Relaxed structures: amorphous Sb5Te72Se23

A learned potential made each cell by melting and quenching, and DFT then relaxed it at 0 K.

A cell of the glass, with its volume free (Sb4Se23Te71), relaxed in r2SCAN+rVV10:
98
Lattice="15.0081 0 0 0 15.0081 0 0 0 15.0081" pbc="T T T"
Te 9.432 5.289 0.129
Te 8.725 1.444 0.163
Te 1.349 5.577 0.201
Se 0.109 7.907 0.644
Te 8.928 7.903 0.821
Te 9.214 11.453 1.159
Se 5.112 0.622 1.317
Se 13.278 4.148 1.408
Te 13.226 10.415 1.525
Te 11.693 2.249 1.847
Te 5.692 7.166 1.827
Se 6.265 13.589 1.862
Te 5.812 9.909 2.01
Te 14.373 0.241 2.117
Te 1.61 13.5 2.07
Te 1.726 2.43 2.68
Te 12.017 6.116 2.698
Te 3.1 10.405 2.828
Se 3.66 4.2 2.992
Te 11.239 13.273 2.96
Sb 7.606 3.83 3.49
Te 0.025 11.436 3.629
Te 14.833 7.081 3.699
Te 3.262 14.387 4.125
Te 9.239 0.504 4.261
Se 5.237 3.035 4.327
Te 13.033 9.375 4.341
Te 7.068 13.789 4.27
Se 10.697 4.784 4.36
Te 2.505 7.771 4.471
Se 7.301 6.215 4.564
Se 10.969 11.456 4.705
Te 13.226 14.511 4.705
Te 12.045 2.237 4.797
Te 8.292 10.042 4.987
Te 4.175 11.721 5.14
Te 14.896 4.016 5.246
Te 1.448 1.482 5.352
Se 8.171 2.531 5.639
Te 5.626 9.085 5.648
Te 2.514 5.236 5.926
Te 6.26 5.381 6.781
Te 11.487 13.805 7.406
Se 13.74 4.587 7.466
Se 11.218 7.683 7.486
Te 9.131 10.548 7.542
Te 4.284 1.013 7.599
Sb 13.872 7.299 7.6
Te 2.087 9.979 7.749
Te 8.49 13.256 7.738
Te 11.867 1.503 7.79
Sb 10.112 5.368 7.909
Te 14.318 10.724 7.891
Te 5.416 12.598 8.047
Se 0.157 0.504 8.333
Se 7.88 6.694 8.324
Te 5.464 9.82 8.332
Te 2.013 6.445 8.434
Te 2.393 14.17 8.404
Te 8.351 1.647 9.041
Te 1.66 3.815 9.36
Te 5.711 1.658 9.944
Te 5.625 4.804 10.083
Se 13.949 7.185 10.167
Te 12.541 3.089 10.532
Se 10.539 5.102 10.524
Te 2.587 10.178 10.488
Te 14.992 11.723 10.508
Sb 11.459 7.858 10.703
Se 11.534 10.796 10.834
Te 14.836 1.116 10.925
Se 5.238 7.35 10.889
Te 12.927 13.933 11.002
Te 9.294 14.951 10.968
Te 9.041 10.863 11.185
Te 2.746 7.48 11.463
Te 3.398 4 11.556
Se 5.084 12.696 11.588
Te 8.398 8.36 11.903
Te 3.503 14.545 12.543
Te 10.241 1.796 12.851
Te 7.826 4.927 12.868
Se 0.501 5.202 12.873
Te 13.122 4.246 13.165
Se 12.409 7.553 13.213
Te 0.103 8.926 13.271
Te 1.203 12.958 13.395
Te 5.641 11.276 13.69
Te 12.167 13.773 13.66
Te 8.198 12.563 13.885
Te 14.344 1.588 14.008
Te 2.455 10.523 13.988
Se 13.583 11.572 14.029
Te 6.137 1.094 14.052
Te 5.423 4.702 14.218
Se 5.022 7.254 14.331
Te 1.988 1.979 14.353
Te 11.02 9.443 14.569

A cell of the glass, with its volume free (Sb6Se23Te73), relaxed in r2SCAN+rVV10:
102
Lattice="15.2259 0 0 0 15.2259 0 0 0 15.2259" pbc="T T T"
Te 5.768 12.995 0.036
Te 0.645 7.993 0.183
Se 8.885 13.685 0.209
Te 7.647 6.951 0.547
Te 12.114 8.532 0.495
Te 12.788 5.175 0.562
Te 6.719 10.398 0.652
Te 2.912 1.375 0.814
Se 11.3 10.956 1.086
Te 1.91 4.027 1.18
Se 0.134 10.305 1.283
Te 9.509 2.863 1.781
Te 14.21 3.139 1.798
Te 4.456 5.336 1.781
Te 11.687 1.105 2.093
Se 1.153 6.829 2.314
Te 14.261 13.94 2.313
Se 5.837 3.309 2.421
Te 3.121 9.775 2.715
Te 11.21 5.549 2.934
Te 6.88 15.21 3.149
Te 3.394 12.489 3.17
Te 9.1 13.328 3.169
Te 2.914 0.722 3.477
Te 7.093 10.767 3.471
Te 12.582 7.929 3.819
Te 9.876 9.39 3.8
Te 0.133 0.764 3.857
Se 7.691 6.112 3.857
Te 5.282 8.552 4.057
Te 12.991 12.332 4.294
Sb 6.312 4.197 4.94
Te 15.052 5.207 4.882
Se 3.951 5.427 4.938
Te 12.138 3.555 5.132
Te 15.201 10.696 5.127
Te 1.798 12.651 5.538
Te 9.564 2.63 5.721
Te 6.747 0.534 5.778
Se 9.322 13.235 5.771
Sb 9.326 6.082 5.941
Se 9.169 8.775 6.181
Te 13.312 14.696 6.216
Te 13.628 7.131 6.444
Te 1.99 8.302 6.421
Te 0.621 3.119 6.496
Te 4.318 9.86 6.702
Te 7.41 11.833 6.695
Te 5.183 13.751 6.934
Te 11.747 10.009 7.193
Se 7.253 5.841 7.44
Te 13.292 2.188 7.517
Te 3.381 5.002 7.529
Se 4.67 2.841 7.746
Te 2.915 0.524 8.06
Se 12.201 13.66 8.301
Se 10.724 5.088 8.519
Te 10.428 1.202 8.687
Sb 8.51 3.683 8.659
Te 1.417 13.328 8.84
Te 13.506 11.501 8.855
Te 1.253 8.79 9.044
Te 3.271 11.243 9.142
Se 4.738 6.542 9.246
Te 14.848 6.364 9.291
Te 8.653 12.826 9.445
Te 10.573 10.224 9.737
Te 7.372 0.139 9.77
Se 8.647 8.417 9.796
Se 12.84 7.717 9.995
Te 6.268 9.292 10.026
Te 14.467 0.895 10.382
Se 1.005 2.8 10.499
Se 4.998 2.79 10.794
Sb 3.456 0.666 10.909
Sb 10.464 5.841 11.022
Se 5.411 14.171 11.038
Se 11.242 0.653 11.093
Se 8.314 4.332 11.238
Te 3.365 5.606 11.257
Te 9.419 14.157 11.839
Te 12.304 3.882 12.059
Se 2.252 7.799 12.095
Te 0.735 10.689 12.329
Te 3.244 12.057 12.405
Te 0.058 14.484 12.456
Te 12.823 8.304 12.67
Te 5.866 9.514 12.822
Se 11.435 12.64 12.775
Te 14.332 5.624 12.907
Te 1.189 3.465 12.999
Te 6.949 6.864 13.126
Te 4.978 2.821 13.429
Te 7.104 1.205 14.041
Te 9.947 7.615 14.113
Te 9.226 2.981 14.267
Te 3.283 8.437 14.375
Sb 9.633 11.434 14.364
Te 14.613 11.73 14.435
Te 14.332 0.736 14.585
Te 11.64 14.933 14.877
Te 2.993 12.737 15.105

A cell of the glass, with its volume free (Sb4Se23Te71), relaxed in r2SCAN+rVV10:
98
Lattice="15.0611 0 0 0 15.0611 0 0 0 15.0611" pbc="T T T"
Te 3.515 13.736 0.242
Te 0.628 2.174 0.313
Se 9.999 0.189 0.55
Te 3.947 2.524 0.682
Te 7.581 14.618 0.662
Te 2.534 9.102 0.841
Te 10.372 9.532 0.785
Se 3.174 4.949 1.067
Te 12.189 6.107 1.134
Te 12.778 12.525 1.052
Te 9.186 7.065 1.246
Te 15.048 8.161 1.177
Te 6.319 7.389 1.439
Te 7.034 11.584 1.619
Te 11.887 3.485 2.011
Se 0.711 0.526 2.339
Te 2.459 11.087 2.794
Te 6.147 9.453 3.236
Te 11.102 14.95 3.338
Te 7.032 0.389 3.384
Sb 2.996 1.407 3.372
Se 4.805 13.647 3.44
Se 9.355 1.796 3.576
Se 10.762 9.665 3.641
Te 13.673 12.699 3.633
Te 6.08 4.599 3.694
Te 14.914 3.766 3.78
Se 8.576 4.85 4.186
Te 14.421 6.403 4.191
Se 2.376 3.718 4.43
Te 13.018 10.101 4.561
Te 9.25 12.132 4.812
Te 1.548 9.641 4.94
Te 3.799 7.905 5.147
Te 8.863 7.23 5.286
Te 5.571 2.41 5.41
Se 1.94 14.956 5.551
Se 11.477 3.838 5.839
Te 4.222 13.918 5.877
Te 11.892 15.035 6.144
Te 7.767 14.134 6.209
Sb 9.83 1.892 6.512
Se 8.962 10.294 6.597
Se 13.873 6.7 6.68
Te 5.204 9.958 6.793
Te 0.563 12.617 6.935
Te 2.618 6.123 7.004
Te 6.756 6.702 7.017
Te 14.264 1.877 7.108
Te 10.677 5.537 7.627
Se 0.711 7.822 7.568
Te 11.701 10.468 7.555
Te 4.956 3.635 8.217
Te 7.758 4.298 8.395
Se 0.885 3.613 8.468
Te 14.423 10.595 8.512
Se 8.44 13.668 8.691
Te 3.293 10.063 8.779
Te 14.744 14.693 8.831
Te 7.232 11.392 8.887
Se 10.781 1.531 9.1
Se 2.261 0.149 9.39
Te 7.275 8.22 9.478
Te 5.277 0.951 9.714
Te 12.117 4.181 9.734
Te 10.175 7.602 10.032
Te 3.832 7.616 10.054
Te 11.662 13.364 10.218
Te 13.05 6.783 10.347
Te 10.923 10.549 10.253
Se 5.098 12.073 10.418
Te 8.596 2.082 10.454
Sb 1.56 2.4 10.628
Se 4.39 4.538 10.752
Te 14.4 12.328 11.083
Se 14.261 1.38 11.229
Te 5.865 14.102 11.832
Te 1.944 11.093 11.929
Te 5.784 2.793 12.018
Te 0.626 8.651 11.956
Te 10.159 3.624 12.319
Te 8.528 6.292 12.292
Se 4.558 8.344 12.387
Te 7.096 8.872 12.475
Te 2.944 14.362 12.62
Te 10.759 14.044 12.835
Te 0.187 4.65 13.11
Te 8.743 12.187 13.056
Te 14.891 14.385 13.112
Se 10.072 9.987 13.186
Te 12.804 6.168 13.344
Te 2.558 5.879 13.842
Sb 13.804 9.351 13.957
Te 6.72 4.81 14.086
Se 8.576 3.075 14.438
Te 5.132 11.484 14.685
Te 0.1 11.843 14.778
Te 12.909 2.002 15.021

A cell of the glass, with its volume free (Sb6Se23Te73), relaxed in r2SCAN+rVV10:
102
Lattice="15.2045 0 0 0 15.2045 0 0 0 15.2045" pbc="T T T"
Te 13.39 1.661 0.024
Se 12.268 6.286 0.077
Te 5.281 1.588 0.222
Sb 13.403 8.929 0.153
Te 2.862 5.761 0.307
Se 0.144 11.038 0.411
Sb 8.643 12.32 0.643
Se 14.98 5.508 0.714
Te 2.831 8.482 0.821
Se 4.088 12.441 0.852
Te 11.523 14.663 1.294
Te 10.844 9.545 1.378
Te 9.436 1.299 1.645
Te 2.303 1.132 1.732
Te 11.042 3.606 1.727
Te 7.308 8.393 1.898
Te 6.507 3.366 1.992
Se 14.548 8.188 2.399
Te 14.787 1.362 2.478
Se 6.815 11.786 2.551
Se 13.257 12.268 2.694
Sb 0.569 4.519 3.144
Te 9.225 5.235 3.116
Sb 12.318 7.072 3.174
Te 4.995 7.632 3.341
Te 6.297 14.168 3.502
Te 1.635 13.238 3.757
Te 1.949 10.507 4.047
Te 11.917 0.78 4.339
Se 13.555 4.961 4.336
Te 6.086 2.155 4.487
Te 1.961 6.779 4.566
Te 8.656 8.528 4.638
Te 8.776 14.861 4.6
Te 8.903 11.348 4.687
Te 12.872 13.186 4.885
Te 6.528 6.034 4.988
Te 3.984 3.967 5.119
Te 1.792 2.131 5.33
Se 11.785 8.556 5.39
Te 9.258 3.513 5.476
Te 5.554 10.502 5.646
Se 0.167 13.767 5.702
Te 14.049 9.471 6.156
Se 3.043 10.309 6.311
Se 13.303 1.437 6.401
Te 11.198 5.111 6.641
Te 0.334 7.221 6.781
Se 10.178 11.364 7.006
Te 3.561 14.311 7.415
Te 9.599 14.369 7.415
Te 5.615 0.949 7.632
Te 6.174 12.304 7.701
Te 5.828 7.216 7.843
Te 1.224 1.513 7.981
Te 9.336 1.849 8.205
Sb 12.042 2.811 8.328
Te 8.162 10.361 8.352
Te 4.457 3.315 8.46
Te 0.067 4.07 8.55
Te 7.317 5.004 8.51
Se 12.947 12.529 8.678
Te 9.658 6.655 8.841
Te 13.125 9.914 9.089
Te 13.329 6.732 9.286
Te 2.551 7.544 9.708
Te 1.014 10.477 9.662
Te 15.183 13.197 9.755
Te 3.331 14.105 10.329
Te 5.248 7.983 10.543
Te 3.675 11.359 10.5
Se 12.34 0.947 10.707
Te 9.597 13.802 10.717
Te 10.617 4.529 10.802
Te 9.573 10.53 10.788
Te 6.843 13.979 10.839
Se 14.653 1.09 11.161
Te 4.478 2.671 11.241
Te 0.21 3.609 11.303
Te 8.565 7.91 11.272
Te 7.061 1.823 11.482
Te 7.884 4.723 11.864
Te 12.932 6.604 12.036
Te 1.907 6.356 12.143
Te 12.532 10.323 12.199
Se 15.117 7.874 12.73
Te 12.947 13.002 12.681
Te 10.994 2.388 12.774
Se 3.563 14.912 13.25
Te 1.153 11.142 13.296
Te 10.439 13.795 13.541
Te 3.578 9.588 13.636
Sb 5.679 12.729 13.677
Se 7.542 10.802 14.084
Te 9.167 4.28 14.366
Te 6.301 7.847 14.419
Se 15.202 3.536 14.553
Se 5.417 5.494 14.623
Se 7.365 14.4 14.798
Te 2.177 13.594 14.896
Se 2.944 2.717 15.001
Te 9.85 7.256 14.975

A cell of the glass, with its volume free (Sb4Se23Te71), relaxed in r2SCAN+rVV10:
98
Lattice="15.0006 0 0 0 15.0006 0 0 0 15.0006" pbc="T T T"
Te 5.414 3.35 0.248
Te 2.868 5.547 0.308
Te 12.547 2.851 0.548
Te 1.062 8.323 0.68
Te 7.168 10.171 0.749
Te 7.326 1.406 0.812
Se 0.163 10.771 1.037
Te 8.639 5.404 1.237
Te 0.313 1.696 1.435
Te 11.357 9.854 1.422
Te 3.947 11.496 1.805
Te 4.655 7.2 1.92
Te 1.765 13.254 1.915
Te 10.659 1.275 2.036
Te 8.309 12.366 2.077
Te 3.289 0.545 2.365
Te 12.359 14.042 2.385
Te 8.08 8.313 2.719
Te 13.443 10.905 2.967
Te 13.66 5.112 3.065
Te 1.376 4.377 3.428
Te 2.802 8.562 3.448
Se 14.228 0.376 3.511
Se 6.236 2.483 3.527
Te 9.957 4.254 3.46
Te 5.474 14.369 3.831
Se 11.438 7.918 3.92
Se 8.862 14.598 3.955
Se 4.54 11.992 4.239
Te 5.777 5.418 4.42
Te 8.251 10.531 4.478
Te 13.864 7.367 4.75
Te 1.939 6.488 5.209
Te 9.728 6.46 5.19
Se 0.352 12.117 5.524
Sb 10.923 14.379 5.487
Te 7.695 2.123 5.596
Te 11.277 11.523 5.649
Sb 1.9 0.893 5.68
Te 13.663 2.93 5.65
Se 5.379 7.624 5.786
Se 11.239 2.621 6.011
Se 1.043 9.907 6.106
Se 3.716 2.594 6.441
Te 7.554 8.682 6.715
Te 7.112 4.601 6.793
Sb 5.291 0.616 7.077
Te 7.725 12.622 7.143
Se 3.038 14.051 7.129
Te 13.458 12.496 7.194
Se 14.847 1.19 7.307
Se 14.234 5.013 7.298
Te 3.08 10.322 7.688
Se 9.299 14.636 7.749
Te 11.953 8.189 7.902
Te 9.996 10.069 8.526
Te 3.55 6.055 8.781
Te 10.368 5.446 8.855
Se 5.903 12.501 8.852
Se 0.338 7.653 9.076
Te 1.734 12.57 9.27
Te 12.187 1.153 9.472
Se 5.993 1.603 9.505
Te 14.367 3.846 9.524
Te 6.068 9.576 9.596
Te 8.944 3.183 9.67
Te 13.675 9.484 9.814
Te 11.121 13.585 9.801
Te 6.092 6.632 9.89
Se 2.419 1.814 10.009
Sb 2.472 8.754 10.088
Te 0.567 0.154 10.634
Te 12.273 5.274 10.88
Te 4.433 0.373 11.092
Se 0.954 10.801 11.134
Te 2.726 4.703 11.228
Te 10.018 10.166 11.28
Se 13.222 13.077 11.432
Te 6.889 13.809 12.105
Te 12.18 2.059 12.176
Te 8.225 3.926 12.277
Te 6.487 9.883 12.335
Te 8.059 6.687 12.355
Te 10.677 7.599 12.806
Te 4.347 6.299 12.943
Te 14.973 7.921 13.108
Te 1.401 14.372 13.198
Te 8.482 0.752 13.33
Te 3.971 9.371 13.353
Se 3.49 12.115 13.435
Te 14.101 5.354 13.55
Te 12.726 14.56 13.467
Te 1.333 3.238 13.77
Te 11.869 11.021 14.025
Se 10.501 13.236 13.992
Te 3.567 1.378 14.166
Te 5.581 13.049 14.559
Te 11.178 5.658 14.982

A cell of the glass, with its volume free (Sb6Se23Te73), relaxed in r2SCAN+rVV10:
102
Lattice="15.314 0 0 0 15.314 0 0 0 15.314" pbc="T T T"
Te 11.008 1.891 0.202
Te 8.025 14.813 0.224
Te 2.875 4.546 0.62
Te 0.55 8.167 0.738
Te 13.377 9.437 0.719
Te 10.442 11.518 0.83
Se 7.041 9.322 1.019
Te 4.895 12.26 1.009
Se 6.298 5.462 1.165
Sb 4.951 7.687 1.17
Te 2.11 10.379 1.251
Sb 8.77 7.288 1.459
Te 14.337 4.717 1.622
Te 5.604 14.891 1.664
Te 14.694 13.05 1.897
Te 12.27 14.334 2.109
Se 10.443 8.971 2.606
Te 7.562 2.233 2.696
Te 15.131 2.309 2.824
Te 10.368 4.856 2.814
Te 12.763 1.345 3.768
Te 12.857 5.808 3.759
Se 2.779 9.957 3.818
Te 5.905 4.216 3.965
Te 13.818 9.177 4.116
Te 6.801 11.087 4.083
Te 8.001 13.724 4.135
Se 3.192 13.06 4.326
Se 9.172 1.201 4.353
Te 2.463 4.313 4.485
Se 3.679 6.586 4.507
Se 7.316 7.627 4.478
Te 1.334 7.987 4.588
Te 14.535 11.806 4.651
Te 3.803 0.222 4.79
Sb 9.278 9.316 4.964
Sb 8.764 5.412 5.272
Te 11.678 11.426 5.299
Te 1.316 0.862 5.871
Te 0.258 5.203 5.876
Se 12.831 3.414 6.087
Se 10.736 7.06 6.125
Te 9.537 12.986 6.331
Te 4.805 3.253 6.389
Se 5.992 11.154 6.501
Te 10.274 2.939 6.611
Te 3.51 12.277 6.749
Sb 6.254 8.099 7.274
Te 0.871 13.865 7.325
Te 11.882 15.105 7.316
Te 6.675 15.121 7.598
Te 7.259 2.476 7.715
Te 1.094 9.452 7.692
Se 8.399 9.443 7.861
Te 13.756 1.753 7.96
Se 7.502 5.914 8.177
Te 2.263 5.482 8.41
Te 12.593 12.062 8.423
Te 14.407 7.72 8.453
Sb 9.754 7.219 8.623
Se 10.945 4.455 8.752
Se 1.248 3.298 9.209
Se 10.075 15.128 9.236
Te 12.322 9.438 9.359
Se 1.78 14.416 9.71
Se 7.544 11.956 9.827
Te 4.978 11.558 9.898
Te 5.261 8.77 10.122
Te 5.487 15.09 10.091
Te 5.133 3.178 10.243
Te 1.296 10.79 10.209
Se 4.148 5.565 10.269
Te 14.52 4.067 10.616
Te 14.929 0.086 10.654
Te 9.864 3.476 10.907
Te 13.279 13.198 11.021
Te 11.292 1.078 11.161
Te 7.685 13.933 11.489
Te 7.597 8.662 11.683
Se 12.181 6.143 12.011
Te 1.828 8.775 12.024
Te 10.19 12.029 12.197
Te 3.341 2.577 12.321
Te 0.82 5.361 12.448
Te 14.312 7.714 12.627
Te 6.403 6.385 12.932
Te 3.755 15.001 13.056
Te 13.538 10.551 13.438
Se 7.527 1.057 13.618
Te 1.184 11.345 13.555
Te 13.01 2.193 13.69
Te 4.163 12.119 13.656
Se 4.451 7.66 13.9
Te 9.026 3.256 14.144
Te 8.613 10.536 14.124
Te 11.506 5.358 14.335
Te 11.137 13.6 14.333
Te 5.014 3.691 14.378
Te 15.196 13.96 14.363
Se 10.12 7.555 14.497
Te 0.73 3.378 14.564
Te 2.096 15.302 15.257
